Relaxed structures from a DFT study of an adlayer of atomic I on Si-terminated IrSi(011) (axes b < a < c)

They can include metastable forms and reference structures, such as a clean host or a free molecule. Learned potentials proposed many of the starting structures, and made any amorphous part.

A slab (I12Ir48Si48), relaxed in rev-vdW-DF2 with the first 48 atoms held:
108
Lattice="13.176 0 0 -5.5698 11.9409 0 0 0 22.5" pbc="T T F"
Si 6.923 2.416 6
Si -0.296 2.818 6
Si 2.237 5.401 6
Si 8.194 5.803 6
Si -2.449 8.386 6
Si 3.507 8.788 6
Si 6.04 11.371 6
Si -1.179 11.774 6
Ir 0.398 0.6 6.788
Ir 4.62 2.107 6.788
Ir 8.888 3.585 6.788
Ir -0.066 5.092 6.788
Ir 4.201 6.571 6.788
Ir 8.423 8.078 6.788
Ir -0.485 9.556 6.788
Ir 3.737 11.063 6.788
Ir 6.696 0.194 7.05
Ir 10.963 1.672 7.05
Ir 2.009 3.179 7.05
Ir 6.277 4.657 7.05
Ir -2.677 6.164 7.05
Ir 1.59 7.643 7.05
Ir 5.812 9.15 7.05
Ir -3.096 10.628 7.05
Si 2.703 0.961 7.837
Si 8.66 1.364 7.837
Si 11.193 3.947 7.837
Si 3.973 4.349 7.837
Si 6.506 6.932 7.837
Si -0.713 7.334 7.837
Si 1.82 9.917 7.837
Si 7.777 10.319 7.837
Si 12.434 0.724 8.916
Si 5.215 1.126 8.916
Si 7.747 3.709 8.916
Si 0.528 4.111 8.916
Si 3.061 6.694 8.916
Si 9.018 7.096 8.916
Si -1.625 9.68 8.916
Si 4.331 10.082 8.916
Ir 10.131 0.415 9.704
Ir 1.222 1.894 9.704
Ir 5.444 3.401 9.704
Ir 9.712 4.879 9.704
Ir 0.758 6.386 9.704
Ir 5.025 7.864 9.704
Ir -3.929 9.371 9.704
Ir 0.339 10.849 9.704
Ir 3.327 0.007 9.912
Ir 7.529 1.498 9.932
Ir 7.123 5.958 9.923
Ir -1.863 7.486 9.917
Ir 2.43 8.963 9.917
Ir 2.844 4.47 9.954
Ir 6.662 10.492 10.021
Ir -1.352 3.008 10.054
Si -1.219 5.33 10.74
Si 4.865 5.599 10.75
Si 0.132 8.633 10.733
Si -4.485 11.597 10.745
Si 3.521 2.279 10.759
Si 9.511 2.645 10.775
Si 7.336 8.243 10.76
Si 2.631 11.217 10.775
Si 1.44 5.393 11.796
Si 3.887 8.074 11.802
Si 0.16 2.019 11.873
Si 6.112 2.52 11.864
Si 8.672 5.119 11.88
Si -3.31 8.456 11.874
Si -0.786 10.982 11.857
Si 5.157 11.448 11.87
Ir 6.778 0.28 12.51
Ir 1.592 7.703 12.476
Ir 6.351 4.781 12.649
Ir 5.887 9.239 12.604
Ir -3.099 10.758 12.557
Ir 10.971 1.743 12.692
Ir 2.122 3.248 12.733
Ir -0.561 4.19 12.697
Ir 3.699 5.809 12.744
Ir -2.532 6.275 12.673
Ir 4.169 1.316 12.81
Ir 8.395 2.863 12.792
Ir 7.964 7.318 12.808
Ir -0.979 8.826 12.788
Ir 7.472 11.74 12.8
Ir 3.214 10.254 12.9
Si -0.182 6.512 13.452
Si 5.571 7.009 13.466
Si 4.417 3.62 13.64
Si 10.341 4.013 13.638
Si 8.945 0.627 13.657
Si 1.944 0.917 13.681
Si 8.24 9.562 13.663
Si 1.025 9.688 13.79
I 5.407 0.322 14.949
I 11.934 0.794 15.032
I 0.91 4.168 15.015
I 4.621 9.195 15.05
I 7.235 5.876 15.179
I -1.881 7.483 15.184
I 8.648 0.721 16.216
I 2.064 0.84 16.248
I 4.448 3.844 16.179
I 10.34 4.109 16.194
I 8.287 9.324 16.21
I 1.194 9.11 16.327

A slab (I13Ir48Si48), relaxed in rev-vdW-DF2 with the first 48 atoms held:
109
Lattice="13.176 0 0 -5.5698 11.9409 0 0 0 22.5" pbc="T T F"
Si 6.923 2.416 6
Si -0.296 2.818 6
Si 2.237 5.401 6
Si 8.194 5.803 6
Si -2.449 8.386 6
Si 3.507 8.788 6
Si 6.04 11.371 6
Si -1.179 11.774 6
Ir 0.398 0.6 6.788
Ir 4.62 2.107 6.788
Ir 8.888 3.585 6.788
Ir -0.066 5.092 6.788
Ir 4.201 6.571 6.788
Ir 8.423 8.078 6.788
Ir -0.485 9.556 6.788
Ir 3.737 11.063 6.788
Ir 6.696 0.194 7.05
Ir 10.963 1.672 7.05
Ir 2.009 3.179 7.05
Ir 6.277 4.657 7.05
Ir -2.677 6.164 7.05
Ir 1.59 7.643 7.05
Ir 5.812 9.15 7.05
Ir -3.096 10.628 7.05
Si 2.703 0.961 7.837
Si 8.66 1.364 7.837
Si 11.193 3.947 7.837
Si 3.973 4.349 7.837
Si 6.506 6.932 7.837
Si -0.713 7.334 7.837
Si 1.82 9.917 7.837
Si 7.777 10.319 7.837
Si 12.434 0.724 8.916
Si 5.215 1.126 8.916
Si 7.747 3.709 8.916
Si 0.528 4.111 8.916
Si 3.061 6.694 8.916
Si 9.018 7.096 8.916
Si -1.625 9.68 8.916
Si 4.331 10.082 8.916
Ir 10.131 0.415 9.704
Ir 1.222 1.894 9.704
Ir 5.444 3.401 9.704
Ir 9.712 4.879 9.704
Ir 0.758 6.386 9.704
Ir 5.025 7.864 9.704
Ir -3.929 9.371 9.704
Ir 0.339 10.849 9.704
Ir 3.305 0.004 9.945
Ir -1.359 3.004 9.924
Ir 2.843 4.483 9.944
Ir 2.438 8.944 9.924
Ir 6.634 10.459 9.914
Ir 7.545 1.538 10.023
Ir 7.133 5.994 10.041
Ir -1.827 7.494 10.002
Si 9.566 2.645 10.744
Si -1.158 5.278 10.739
Si 3.514 2.27 10.793
Si 4.827 5.635 10.785
Si 7.256 8.301 10.769
Si 0.197 8.603 10.76
Si 2.654 11.231 10.762
Si -4.581 11.633 10.76
Si -3.271 8.408 11.791
Si -0.762 11.114 11.787
Si 0.104 2.051 11.852
Si 6.058 2.534 11.863
Si 8.629 5.027 11.855
Si 1.42 5.521 11.863
Si 3.985 8.111 11.88
Si 5.197 11.432 11.87
Ir 10.97 1.777 12.532
Ir -3.036 10.756 12.542
Ir 6.787 0.311 12.616
Ir 2.095 3.284 12.565
Ir 6.312 4.777 12.701
Ir -2.598 6.209 12.652
Ir 1.652 7.771 12.671
Ir 5.937 9.279 12.699
Ir 8.383 2.798 12.831
Ir -0.548 4.303 12.796
Ir 3.708 5.865 12.806
Ir 7.95 7.278 12.81
Ir -0.997 8.793 12.807
Ir 3.279 10.307 12.813
Ir 7.539 11.833 12.849
Ir 4.138 1.373 12.933
Si 0.926 10.013 13.446
Si 8.245 9.554 13.45
Si 9.159 0.602 13.671
Si 1.874 0.957 13.739
Si 4.283 3.663 13.691
Si 10.445 3.823 13.709
Si -0.297 6.611 13.654
Si 5.641 7.028 13.678
I 0.735 3.5 14.953
I 7.147 3.632 15.041
I 9.239 6.484 15.019
I -2.427 9.628 14.981
I 5.57 0.34 15.078
I 2.513 8.861 15.211
I 6.621 10.523 15.255
I 9.132 0.321 16.233
I 3.942 3.858 16.25
I -0.268 6.758 16.227
I 5.67 7.142 16.238
I 10.655 3.606 16.301
I 1.92 0.597 16.397

A slab (I13Ir48Si48), relaxed in rev-vdW-DF2 with the first 48 atoms held:
109
Lattice="13.176 0 0 -5.5698 11.9409 0 0 0 22.5" pbc="T T F"
Si 6.923 2.416 6
Si -0.296 2.818 6
Si 2.237 5.401 6
Si 8.194 5.803 6
Si -2.449 8.386 6
Si 3.507 8.788 6
Si 6.04 11.371 6
Si -1.179 11.774 6
Ir 0.398 0.6 6.788
Ir 4.62 2.107 6.788
Ir 8.888 3.585 6.788
Ir -0.066 5.092 6.788
Ir 4.201 6.571 6.788
Ir 8.423 8.078 6.788
Ir -0.485 9.556 6.788
Ir 3.737 11.063 6.788
Ir 6.696 0.194 7.05
Ir 10.963 1.672 7.05
Ir 2.009 3.179 7.05
Ir 6.277 4.657 7.05
Ir -2.677 6.164 7.05
Ir 1.59 7.643 7.05
Ir 5.812 9.15 7.05
Ir -3.096 10.628 7.05
Si 2.703 0.961 7.837
Si 8.66 1.364 7.837
Si 11.193 3.947 7.837
Si 3.973 4.349 7.837
Si 6.506 6.932 7.837
Si -0.713 7.334 7.837
Si 1.82 9.917 7.837
Si 7.777 10.319 7.837
Si 12.434 0.724 8.916
Si 5.215 1.126 8.916
Si 7.747 3.709 8.916
Si 0.528 4.111 8.916
Si 3.061 6.694 8.916
Si 9.018 7.096 8.916
Si -1.625 9.68 8.916
Si 4.331 10.082 8.916
Ir 10.131 0.415 9.704
Ir 1.222 1.894 9.704
Ir 5.444 3.401 9.704
Ir 9.712 4.879 9.704
Ir 0.758 6.386 9.704
Ir 5.025 7.864 9.704
Ir -3.929 9.371 9.704
Ir 0.339 10.849 9.704
Ir 7.537 1.516 9.906
Ir -1.384 2.974 9.943
Ir 2.834 4.494 9.922
Ir 2.454 8.963 9.918
Ir -2.25 11.939 9.949
Ir 7.123 5.984 9.994
Ir 6.652 10.484 10.02
Ir -1.835 7.494 10.051
Si 3.467 2.301 10.734
Si 0.216 8.608 10.73
Si 2.625 11.245 10.699
Si -4.518 11.635 10.706
Si 9.501 2.658 10.755
Si -1.187 5.256 10.771
Si 4.813 5.641 10.764
Si 7.284 8.265 10.775
Si 6.117 2.423 11.786
Si -3.362 8.398 11.848
Si -0.794 10.99 11.844
Si 5.144 11.4 11.849
Si 0.124 2.114 11.857
Si 8.633 5.055 11.851
Si 1.398 5.5 11.885
Si 3.885 7.972 11.864
Ir 6.778 0.199 12.465
Ir 10.977 1.761 12.582
Ir 2.086 3.255 12.645
Ir 6.318 4.736 12.586
Ir 1.572 7.803 12.583
Ir 5.832 9.168 12.642
Ir -3.121 10.72 12.561
Ir 4.157 1.283 12.702
Ir -2.625 6.205 12.713
Ir -1.093 8.729 12.722
Ir 7.439 11.733 12.734
Ir -0.534 4.314 12.778
Ir 3.691 5.792 12.819
Ir 3.23 10.252 12.789
Ir 8.368 2.797 12.854
Ir 7.899 7.29 12.864
Si 4.436 3.481 13.464
Si 8.873 0.594 13.649
Si 1.89 1 13.578
Si -0.263 6.575 13.625
Si 0.955 9.958 13.591
Si 10.381 3.914 13.65
Si 5.634 6.863 13.728
Si 8.034 9.587 13.684
I 11.986 0.853 14.942
I -2.174 9.759 14.914
I 6.849 3.459 15.016
I 4.421 9.465 15.014
I 9.225 6.537 15.066
I 2.761 4.494 15.19
I 2.315 1.045 16.111
I -0.024 6.521 16.143
I 0.861 10.09 16.184
I 8.737 0.701 16.277
I 10.704 3.751 16.252
I 7.826 9.703 16.298
I 5.645 6.529 16.361

A slab (I13Ir48Si48), relaxed in rev-vdW-DF2 with the first 48 atoms held:
109
Lattice="13.176 0 0 -5.5698 11.9409 0 0 0 22.5" pbc="T T F"
Si 6.923 2.416 6
Si -0.296 2.818 6
Si 2.237 5.401 6
Si 8.194 5.803 6
Si -2.449 8.386 6
Si 3.507 8.788 6
Si 6.04 11.371 6
Si -1.179 11.774 6
Ir 0.398 0.6 6.788
Ir 4.62 2.107 6.788
Ir 8.888 3.585 6.788
Ir -0.066 5.092 6.788
Ir 4.201 6.571 6.788
Ir 8.423 8.078 6.788
Ir -0.485 9.556 6.788
Ir 3.737 11.063 6.788
Ir 6.696 0.194 7.05
Ir 10.963 1.672 7.05
Ir 2.009 3.179 7.05
Ir 6.277 4.657 7.05
Ir -2.677 6.164 7.05
Ir 1.59 7.643 7.05
Ir 5.812 9.15 7.05
Ir -3.096 10.628 7.05
Si 2.703 0.961 7.837
Si 8.66 1.364 7.837
Si 11.193 3.947 7.837
Si 3.973 4.349 7.837
Si 6.506 6.932 7.837
Si -0.713 7.334 7.837
Si 1.82 9.917 7.837
Si 7.777 10.319 7.837
Si 12.434 0.724 8.916
Si 5.215 1.126 8.916
Si 7.747 3.709 8.916
Si 0.528 4.111 8.916
Si 3.061 6.694 8.916
Si 9.018 7.096 8.916
Si -1.625 9.68 8.916
Si 4.331 10.082 8.916
Ir 10.131 0.415 9.704
Ir 1.222 1.894 9.704
Ir 5.444 3.401 9.704
Ir 9.712 4.879 9.704
Ir 0.758 6.386 9.704
Ir 5.025 7.864 9.704
Ir -3.929 9.371 9.704
Ir 0.339 10.849 9.704
Ir 7.542 1.51 9.928
Ir 2.838 4.492 9.928
Ir 2.447 8.962 9.895
Ir 3.32 0.015 9.975
Ir -1.38 2.983 9.953
Ir 7.124 5.989 9.993
Ir 6.655 10.482 10.027
Ir -1.83 7.507 10.061
Si 0.217 8.603 10.719
Si 2.671 11.218 10.734
Si -4.515 11.635 10.742
Si 3.474 2.311 10.778
Si 9.508 2.664 10.788
Si -1.178 5.262 10.795
Si 4.818 5.652 10.779
Si 7.281 8.268 10.811
Si 6.154 2.519 11.78
Si -0.806 11.038 11.786
Si 0.173 2.148 11.871
Si 8.673 5.112 11.855
Si 1.44 5.514 11.88
Si 3.936 8.02 11.865
Si -3.354 8.462 11.857
Si 5.18 11.448 11.854
Ir 6.798 0.298 12.462
Ir 11.029 1.809 12.598
Ir 6.369 4.796 12.622
Ir 1.633 7.828 12.559
Ir -3.078 10.752 12.634
Ir 2.121 3.288 12.703
Ir -2.59 6.264 12.726
Ir 5.835 9.229 12.685
Ir 4.184 1.327 12.815
Ir -0.49 4.364 12.825
Ir -1.042 8.776 12.756
Ir 7.486 11.766 12.787
Ir 8.435 2.855 12.924
Ir 3.728 5.834 12.852
Ir 7.919 7.357 12.927
Ir 3.245 10.373 12.918
Si 0.962 9.955 13.407
Si 4.466 3.567 13.478
Si -0.211 6.621 13.639
Si 8.999 0.672 13.727
Si 1.905 1.035 13.654
Si 10.441 3.973 13.694
Si 5.655 6.919 13.775
Si 8.054 9.624 13.752
I 5.613 0.22 14.945
I 11.911 0.775 14.966
I -2.258 9.591 14.984
I 6.936 3.584 15.063
I 9.225 6.472 15.089
I 4.401 9.421 15.08
I 2.779 4.54 15.241
I 0.214 6.987 16.139
I 2.094 1.104 16.225
I 11.043 3.852 16.238
I 8.743 0.649 16.401
I 5.683 6.548 16.427
I 7.796 9.712 16.371

A slab (I13Ir48Si48), relaxed in rev-vdW-DF2 with the first 48 atoms held:
109
Lattice="13.176 0 0 -5.5698 11.9409 0 0 0 22.5" pbc="T T F"
Si 6.923 2.416 6
Si -0.296 2.818 6
Si 2.237 5.401 6
Si 8.194 5.803 6
Si -2.449 8.386 6
Si 3.507 8.788 6
Si 6.04 11.371 6
Si -1.179 11.774 6
Ir 0.398 0.6 6.788
Ir 4.62 2.107 6.788
Ir 8.888 3.585 6.788
Ir -0.066 5.092 6.788
Ir 4.201 6.571 6.788
Ir 8.423 8.078 6.788
Ir -0.485 9.556 6.788
Ir 3.737 11.063 6.788
Ir 6.696 0.194 7.05
Ir 10.963 1.672 7.05
Ir 2.009 3.179 7.05
Ir 6.277 4.657 7.05
Ir -2.677 6.164 7.05
Ir 1.59 7.643 7.05
Ir 5.812 9.15 7.05
Ir -3.096 10.628 7.05
Si 2.703 0.961 7.837
Si 8.66 1.364 7.837
Si 11.193 3.947 7.837
Si 3.973 4.349 7.837
Si 6.506 6.932 7.837
Si -0.713 7.334 7.837
Si 1.82 9.917 7.837
Si 7.777 10.319 7.837
Si 12.434 0.724 8.916
Si 5.215 1.126 8.916
Si 7.747 3.709 8.916
Si 0.528 4.111 8.916
Si 3.061 6.694 8.916
Si 9.018 7.096 8.916
Si -1.625 9.68 8.916
Si 4.331 10.082 8.916
Ir 10.131 0.415 9.704
Ir 1.222 1.894 9.704
Ir 5.444 3.401 9.704
Ir 9.712 4.879 9.704
Ir 0.758 6.386 9.704
Ir 5.025 7.864 9.704
Ir -3.929 9.371 9.704
Ir 0.339 10.849 9.704
Ir 3.318 0.007 9.892
Ir -1.852 7.484 9.877
Ir 7.54 1.527 9.98
Ir -1.346 3.001 10.036
Ir 2.853 4.493 9.997
Ir 7.102 5.958 9.954
Ir 2.437 8.969 10.001
Ir 6.652 10.49 10.042
Si 9.544 2.663 10.742
Si -1.188 5.31 10.7
Si 7.305 8.253 10.749
Si 0.12 8.618 10.721
Si -4.5 11.609 10.724
Si 3.513 2.262 10.787
Si 4.832 5.643 10.783
Si 2.635 11.249 10.763
Si 6.048 2.491 11.84
Si 1.42 5.441 11.829
Si -0.804 11.039 11.797
Si 0.126 2.035 11.853
Si 8.596 5.063 11.857
Si 3.948 8.058 11.858
Si -3.284 8.447 11.882
Si 5.165 11.45 11.862
Ir 6.769 0.281 12.544
Ir -2.569 6.223 12.464
Ir -3.085 10.764 12.494
Ir 6.308 4.755 12.623
Ir 1.622 7.71 12.639
Ir 10.971 1.765 12.689
Ir 2.08 3.217 12.677
Ir 7.961 7.271 12.738
Ir 5.885 9.218 12.692
Ir 8.357 2.8 12.78
Ir -0.557 4.271 12.758
Ir -1.004 8.8 12.754
Ir 7.48 11.742 12.802
Ir 4.161 1.318 12.878
Ir 3.726 5.813 12.886
Ir 3.234 10.321 12.901
Si 0.92 9.965 13.429
Si -0.431 6.588 13.518
Si 10.347 4.054 13.619
Si 8.267 9.528 13.587
Si 8.962 0.656 13.705
Si 1.931 0.85 13.668
Si 4.301 3.588 13.726
Si 5.745 6.917 13.671
I 5.448 0.111 15.027
I 11.926 0.78 15.027
I 7.156 3.647 14.981
I 0.743 3.672 15.018
I 2.431 6.796 15.07
I 4.652 9.612 15.068
I -1.059 7.631 15.779
I 8.623 9.164 16.037
I 10.414 4.254 16.173
I 2.038 0.616 16.284
I 5.984 6.712 16.272
I 8.712 0.655 16.353
I 4.038 3.6 16.368

A slab (I14Ir48Si48), relaxed in rev-vdW-DF2 with the first 48 atoms held:
110
Lattice="13.176 0 0 -5.5698 11.9409 0 0 0 22.5" pbc="T T F"
Si 6.923 2.416 6
Si -0.296 2.818 6
Si 2.237 5.401 6
Si 8.194 5.803 6
Si -2.449 8.386 6
Si 3.507 8.788 6
Si 6.04 11.371 6
Si -1.179 11.774 6
Ir 0.398 0.6 6.788
Ir 4.62 2.107 6.788
Ir 8.888 3.585 6.788
Ir -0.066 5.092 6.788
Ir 4.201 6.571 6.788
Ir 8.423 8.078 6.788
Ir -0.485 9.556 6.788
Ir 3.737 11.063 6.788
Ir 6.696 0.194 7.05
Ir 10.963 1.672 7.05
Ir 2.009 3.179 7.05
Ir 6.277 4.657 7.05
Ir -2.677 6.164 7.05
Ir 1.59 7.643 7.05
Ir 5.812 9.15 7.05
Ir -3.096 10.628 7.05
Si 2.703 0.961 7.837
Si 8.66 1.364 7.837
Si 11.193 3.947 7.837
Si 3.973 4.349 7.837
Si 6.506 6.932 7.837
Si -0.713 7.334 7.837
Si 1.82 9.917 7.837
Si 7.777 10.319 7.837
Si 12.434 0.724 8.916
Si 5.215 1.126 8.916
Si 7.747 3.709 8.916
Si 0.528 4.111 8.916
Si 3.061 6.694 8.916
Si 9.018 7.096 8.916
Si -1.625 9.68 8.916
Si 4.331 10.082 8.916
Ir 10.131 0.415 9.704
Ir 1.222 1.894 9.704
Ir 5.444 3.401 9.704
Ir 9.712 4.879 9.704
Ir 0.758 6.386 9.704
Ir 5.025 7.864 9.704
Ir -3.929 9.371 9.704
Ir 0.339 10.849 9.704
Ir 3.328 0.008 9.905
Ir 7.112 5.957 9.942
Ir -1.853 7.482 9.916
Ir 7.54 1.529 10.015
Ir -1.345 3.004 10.03
Ir 2.854 4.493 9.979
Ir 2.439 8.974 10.003
Ir 6.655 10.487 10.045
Si 3.516 2.271 10.744
Si 9.554 2.666 10.737
Si -1.228 5.318 10.73
Si -4.485 11.598 10.729
Si 4.843 5.641 10.754
Si 7.309 8.244 10.759
Si 0.119 8.641 10.755
Si 2.607 11.257 10.771
Si 0.107 2.009 11.838
Si 6.047 2.463 11.842
Si 1.434 5.419 11.785
Si 3.956 8.055 11.844
Si -0.784 10.988 11.85
Si 8.636 5.088 11.858
Si -3.279 8.449 11.874
Si 5.148 11.431 11.859
Ir -3.09 10.748 12.523
Ir 6.728 0.244 12.631
Ir 2.049 3.203 12.63
Ir 6.311 4.754 12.596
Ir 1.64 7.728 12.594
Ir 10.963 1.75 12.681
Ir -0.562 4.259 12.743
Ir -2.594 6.244 12.668
Ir 5.882 9.208 12.688
Ir 4.122 1.338 12.839
Ir 8.348 2.791 12.758
Ir 3.705 5.79 12.844
Ir 7.96 7.285 12.766
Ir -0.979 8.809 12.819
Ir 7.461 11.724 12.786
Ir 3.218 10.283 12.857
Si -0.277 6.534 13.392
Si 10.355 3.992 13.64
Si 5.716 6.91 13.64
Si 8.258 9.529 13.607
Si 8.936 0.633 13.689
Si 1.916 0.832 13.669
Si 4.278 3.601 13.677
Si 0.956 9.88 13.723
I 5.36 0.478 15.016
I 11.904 0.716 15.013
I 0.717 3.577 14.989
I 7.251 3.798 14.963
I 2.363 6.687 15.019
I 4.595 9.566 15.048
I -1.825 7.457 15.24
I 8.413 9.297 16.134
I 10.524 4.078 16.241
I 2.032 0.636 16.311
I 8.718 0.715 16.306
I 4.033 3.637 16.324
I 5.925 6.705 16.266
I 0.997 9.523 16.387

A slab (I14Ir48Si48), relaxed in rev-vdW-DF2 with the first 48 atoms held:
110
Lattice="13.176 0 0 -5.5698 11.9409 0 0 0 22.5" pbc="T T F"
Si 6.923 2.416 6
Si -0.296 2.818 6
Si 2.237 5.401 6
Si 8.194 5.803 6
Si -2.449 8.386 6
Si 3.507 8.788 6
Si 6.04 11.371 6
Si -1.179 11.774 6
Ir 0.398 0.6 6.788
Ir 4.62 2.107 6.788
Ir 8.888 3.585 6.788
Ir -0.066 5.092 6.788
Ir 4.201 6.571 6.788
Ir 8.423 8.078 6.788
Ir -0.485 9.556 6.788
Ir 3.737 11.063 6.788
Ir 6.696 0.194 7.05
Ir 10.963 1.672 7.05
Ir 2.009 3.179 7.05
Ir 6.277 4.657 7.05
Ir -2.677 6.164 7.05
Ir 1.59 7.643 7.05
Ir 5.812 9.15 7.05
Ir -3.096 10.628 7.05
Si 2.703 0.961 7.837
Si 8.66 1.364 7.837
Si 11.193 3.947 7.837
Si 3.973 4.349 7.837
Si 6.506 6.932 7.837
Si -0.713 7.334 7.837
Si 1.82 9.917 7.837
Si 7.777 10.319 7.837
Si 12.434 0.724 8.916
Si 5.215 1.126 8.916
Si 7.747 3.709 8.916
Si 0.528 4.111 8.916
Si 3.061 6.694 8.916
Si 9.018 7.096 8.916
Si -1.625 9.68 8.916
Si 4.331 10.082 8.916
Ir 10.131 0.415 9.704
Ir 1.222 1.894 9.704
Ir 5.444 3.401 9.704
Ir 9.712 4.879 9.704
Ir 0.758 6.386 9.704
Ir 5.025 7.864 9.704
Ir -3.929 9.371 9.704
Ir 0.339 10.849 9.704
Ir 7.524 1.491 9.941
Ir 7.127 5.99 9.909
Ir -1.846 7.478 9.93
Ir 3.33 0.017 10.04
Ir -1.368 2.987 9.979
Ir 2.848 4.536 10.047
Ir 2.424 8.947 9.968
Ir 6.663 10.483 10.042
Si 3.495 2.331 10.728
Si 9.518 2.635 10.718
Si 4.881 5.648 10.712
Si -1.166 5.272 10.756
Si 7.319 8.248 10.784
Si 0.138 8.611 10.774
Si 2.643 11.226 10.754
Si -4.503 11.601 10.784
Si 0.136 2.077 11.848
Si 6.073 2.469 11.842
Si 8.564 5.083 11.795
Si 3.918 8.056 11.838
Si -3.298 8.479 11.837
Si -0.765 10.983 11.839
Si 5.2 11.437 11.848
Si 1.346 5.467 11.858
Ir 6.268 4.764 12.501
Ir -2.59 6.275 12.519
Ir 6.773 0.263 12.559
Ir 11.007 1.772 12.646
Ir 4.114 1.258 12.733
Ir 8.364 2.839 12.721
Ir 2.064 3.226 12.687
Ir 3.651 5.762 12.748
Ir 1.63 7.735 12.658
Ir 5.863 9.189 12.699
Ir -3.058 10.682 12.715
Ir 7.506 11.746 12.839
Ir -0.575 4.364 12.908
Ir 7.956 7.276 12.854
Ir -0.935 8.804 12.896
Ir 3.262 10.35 12.89
Si 10.282 4.004 13.435
Si 8.98 0.695 13.632
Si 4.411 3.604 13.594
Si 5.719 6.827 13.62
Si 1.908 0.931 13.68
Si -0.418 6.616 13.736
Si 8.115 9.537 13.713
Si 1.049 9.902 13.734
I 5.462 0.592 14.916
I 11.874 0.788 15.04
I 9.244 6.066 15.004
I 2.582 6.721 15.001
I 0.828 3.651 15.064
I -2.212 9.532 15.087
I 4.595 9.617 15.068
I 8.666 1.533 16.097
I 4.447 3.578 16.196
I 2.099 0.759 16.333
I 5.909 6.645 16.264
I -0.686 6.512 16.394
I 7.851 9.587 16.376
I 1.289 9.805 16.398

A slab (I14Ir48Si48), relaxed in rev-vdW-DF2 with the first 48 atoms held:
110
Lattice="13.176 0 0 -5.5698 11.9409 0 0 0 22.5" pbc="T T F"
Si 6.923 2.416 6
Si -0.296 2.818 6
Si 2.237 5.401 6
Si 8.194 5.803 6
Si -2.449 8.386 6
Si 3.507 8.788 6
Si 6.04 11.371 6
Si -1.179 11.774 6
Ir 0.398 0.6 6.788
Ir 4.62 2.107 6.788
Ir 8.888 3.585 6.788
Ir -0.066 5.092 6.788
Ir 4.201 6.571 6.788
Ir 8.423 8.078 6.788
Ir -0.485 9.556 6.788
Ir 3.737 11.063 6.788
Ir 6.696 0.194 7.05
Ir 10.963 1.672 7.05
Ir 2.009 3.179 7.05
Ir 6.277 4.657 7.05
Ir -2.677 6.164 7.05
Ir 1.59 7.643 7.05
Ir 5.812 9.15 7.05
Ir -3.096 10.628 7.05
Si 2.703 0.961 7.837
Si 8.66 1.364 7.837
Si 11.193 3.947 7.837
Si 3.973 4.349 7.837
Si 6.506 6.932 7.837
Si -0.713 7.334 7.837
Si 1.82 9.917 7.837
Si 7.777 10.319 7.837
Si 12.434 0.724 8.916
Si 5.215 1.126 8.916
Si 7.747 3.709 8.916
Si 0.528 4.111 8.916
Si 3.061 6.694 8.916
Si 9.018 7.096 8.916
Si -1.625 9.68 8.916
Si 4.331 10.082 8.916
Ir 10.131 0.415 9.704
Ir 1.222 1.894 9.704
Ir 5.444 3.401 9.704
Ir 9.712 4.879 9.704
Ir 0.758 6.386 9.704
Ir 5.025 7.864 9.704
Ir -3.929 9.371 9.704
Ir 0.339 10.849 9.704
Ir 7.532 1.527 9.904
Ir -1.851 7.472 9.941
Ir -2.25 11.932 9.916
Ir -1.379 2.994 9.984
Ir 2.858 4.512 10.008
Ir 7.13 5.986 10.014
Ir 2.447 8.972 10.047
Ir 6.654 10.5 10.032
Si 9.502 2.653 10.749
Si 7.309 8.293 10.737
Si 2.591 11.288 10.732
Si -4.475 11.584 10.729
Si 3.537 2.269 10.757
Si -1.18 5.284 10.753
Si 4.858 5.63 10.772
Si 0.137 8.618 10.761
Si 0.062 2.1 11.788
Si 6.048 2.447 11.849
Si 8.609 5.031 11.842
Si 1.383 5.499 11.845
Si 5.138 11.399 11.84
Si 3.941 8.007 11.86
Si -3.281 8.488 11.857
Si -0.766 11.053 11.875
Ir 6.806 0.257 12.529
Ir 10.97 1.719 12.645
Ir 2.067 3.262 12.603
Ir 6.31 4.712 12.634
Ir -2.601 6.241 12.591
Ir 1.615 7.732 12.69
Ir 5.885 9.186 12.683
Ir -3.055 10.74 12.666
Ir 7.46 11.739 12.741
Ir 4.159 1.348 12.819
Ir 8.405 2.815 12.844
Ir -0.566 4.314 12.844
Ir 7.934 7.256 12.758
Ir -1.005 8.806 12.769
Ir 3.228 10.226 12.787
Ir 3.713 5.772 12.855
Si 1.798 1.018 13.385
Si -0.397 6.613 13.638
Si 8.175 9.582 13.64
Si 0.904 10.023 13.608
Si 8.885 0.599 13.667
Si 4.308 3.554 13.724
Si 10.387 3.912 13.682
Si 5.73 6.878 13.688
I 11.889 0.679 14.996
I 0.817 3.495 15.022
I 7.09 3.556 15.02
I 2.492 6.726 15.048
I 9.306 6.677 14.961
I 4.557 9.61 15.014
I 3.284 0.013 15.241
I 0.63 10.073 16.136
I 8.183 9.765 16.241
I 8.662 0.623 16.31
I 10.525 3.708 16.33
I -0.668 6.724 16.263
I 5.898 6.713 16.305
I 3.958 3.447 16.391
